Relaxed crystal structures

NaNbS3 (R3c), relaxed in r2SCAN+rVV10:
{"group": "R3c", "cell": {"a": 6.646, "c": 16.81}, "sites": [["Na", "6a", 0, 0, 0.28], ["Nb", "6a", 0, 0, 0.0166], ["S", "18b", 0.0722, 0.3376, 0.078]]}

Na3NbSe4 (Pmn21), relaxed in r2SCAN+rVV10:
{"group": "Pmn2_1", "cell": {"a": 9.334, "b": 8.263, "c": 6.107}, "sites": [["Na", "4b", 0.2311, 0.3341, 0.986], ["Na", "2a", 0.5, 0.8435, 0.9886], ["Nb", "2a", 0, 0.8214, 0.0847], ["Se", "4b", 0.2186, 0.6823, 0.9802], ["Se", "2a", 0, 0.1042, 0.9831], ["Se", "2a", 0.5, 0.1835, 0.9733]]}

Na3NbSe4 (C2), relaxed in r2SCAN+rVV10:
{"group": "C2", "cell": {"a": 13.088, "b": 5.979, "c": 11.427, "beta": 119.96}, "sites": [["Nb", "4c", 0.1285, 0.07, 0.1987], ["Se", "4c", 0.1197, 0.468, 0.1875], ["Se", "4c", 0.099, -0.0271, 0.9545], ["Se", "4c", 0.341, -0.0176, 0.2895], ["Se", "4c", 0.1156, -0.0191, 0.4017], ["Na", "4c", 0.1392, 0.4785, 0.9468], ["Na", "4c", 0.3711, 0.4859, 0.3109], ["Na", "4c", 0.1197, 0.4841, 0.4397]]}

NaLi2NbSe4 (C2), relaxed in r2SCAN+rVV10:
{"group": "C2", "cell": {"a": 12.217, "b": 5.754, "c": 11.097, "beta": 117.26}, "sites": [["Nb", "4c", 0.1288, 0.07, 0.1974], ["Se", "4c", 0.1228, 0.4847, 0.1795], ["Se", "4c", 0.1073, 0.9707, 0.9517], ["Se", "4c", 0.3493, 0.9809, 0.2811], ["Se", "4c", 0.1047, 0.9891, 0.4017], ["Li", "4c", 0.1299, 0.4482, 0.9428], ["Li", "4c", 0.3654, 0.4639, 0.2767], ["Na", "4c", 0.1237, 0.4907, 0.4454]]}

NaLi2NbSe4 (C2), relaxed in r2SCAN+rVV10:
{"group": "C2", "cell": {"a": 12.583, "b": 5.799, "c": 11.009, "beta": 120.18}, "sites": [["Nb", "4c", 0.1366, 0.07, 0.2069], ["Se", "4c", 0.135, 0.4821, 0.2048], ["Se", "4c", 0.1028, 0.9788, 0.9538], ["Se", "4c", 0.3562, 0.9758, 0.3123], ["Se", "4c", 0.1092, 0.9778, 0.4093], ["Na", "4c", 0.1337, 0.4829, 0.9404], ["Li", "4c", 0.3756, 0.4475, 0.3283], ["Li", "4c", 0.1453, 0.4441, 0.4526]]}

Na2AgNbSe4 (C2), relaxed in r2SCAN+rVV10:
{"group": "C2", "cell": {"a": 12.512, "b": 6.125, "c": 11.511, "beta": 120.57}, "sites": [["Nb", "4c", 0.1375, 0.07, 0.1984], ["Se", "4c", 0.1402, 0.4657, 0.1958], ["Se", "4c", 0.1023, 0.9789, 0.9584], ["Se", "4c", 0.3508, 0.9279, 0.2997], ["Se", "4c", 0.098, 0.982, 0.3854], ["Na", "4c", 0.1327, 0.4862, 0.942], ["Ag", "4c", 0.3739, 0.3529, 0.3104], ["Na", "4c", 0.1266, 0.4772, 0.4381]]}

Na2LiNbSe4 (C2), relaxed in r2SCAN+rVV10:
{"group": "C2", "cell": {"a": 12.612, "b": 5.906, "c": 11.502, "beta": 119.55}, "sites": [["Nb", "4c", 0.1339, 0.07, 0.1996], ["Se", "4c", 0.1378, 0.4747, 0.1966], ["Se", "4c", 0.1022, 0.9768, 0.9553], ["Se", "4c", 0.3504, 0.974, 0.2925], ["Se", "4c", 0.1047, 0.9805, 0.3913], ["Na", "4c", 0.1307, 0.4808, 0.9431], ["Li", "4c", 0.3711, 0.436, 0.2753], ["Na", "4c", 0.1252, 0.4799, 0.4435]]}

NaLi2NbSe4 (C2/m), relaxed in r2SCAN+rVV10:
{"group": "C2/m", "cell": {"a": 13.443, "b": 15.93, "c": 6.73, "beta": 109.92}, "sites": [["Nb", "4g", 0, 0.1402, 0], ["Nb", "4i", 0.2734, 0, 0.0481], ["Na", "4g", 0, 0.3747, 0], ["Na", "4e", 0.25, 0.25, 0], ["Li", "2c", 0, 0, 0.5], ["Li", "2d", 0, 0.5, 0.5], ["Li", "4h", 0, 0.2232, 0.5], ["Li", "8j", 0.2345, 0.1108, 0.4939], ["Se", "4i", 0.117, 0, 0.2147], ["Se", "4i", 0.6504, 0, 0.2392], ["Se", "8j", 0.8799, 0.111, 0.2205], ["Se", "8j", 0.1168, 0.2345, 0.2643], ["Se", "8j", 0.3667, 0.1165, 0.2695]]}

NaLi2NbSe4 (P-1), relaxed in r2SCAN+rVV10:
{"group": "P-1", "cell": {"a": 6.785, "b": 5.752, "c": 11.133, "alpha": 88.51, "beta": 115.1, "gamma": 115.8}, "sites": [["Nb", "2i", 0.2562, 0.2179, 0.1981], ["Se", "2i", 0.2504, 0.6301, 0.1821], ["Se", "2i", 0.2166, 0.1045, 0.953], ["Se", "2i", 0.6967, 0.3459, 0.2802], ["Se", "2i", 0.2098, 0.1045, 0.402], ["Li", "2i", 0.2575, 0.6335, 0.9428], ["Li", "2i", 0.7322, 0.8352, 0.2735], ["Na", "2i", 0.2462, 0.6238, 0.446]]}

NaLi2NbSe4 (I-42m), relaxed in r2SCAN+rVV10:
{"group": "I-42m", "cell": {"a": 11.047, "c": 10.984}, "sites": [["Nb", "8i", 0.1423, 0.1423, 0.1334], ["Se", "8i", 0.8891, 0.8891, 0.8883], ["Se", "8i", 0.128, 0.128, 0.3578], ["Se", "16j", 0.1121, 0.3608, 0.1159], ["Na", "8i", 0.3718, 0.3718, 0.1233], ["Li", "16j", 0.3666, 0.1408, 0.3627]]}
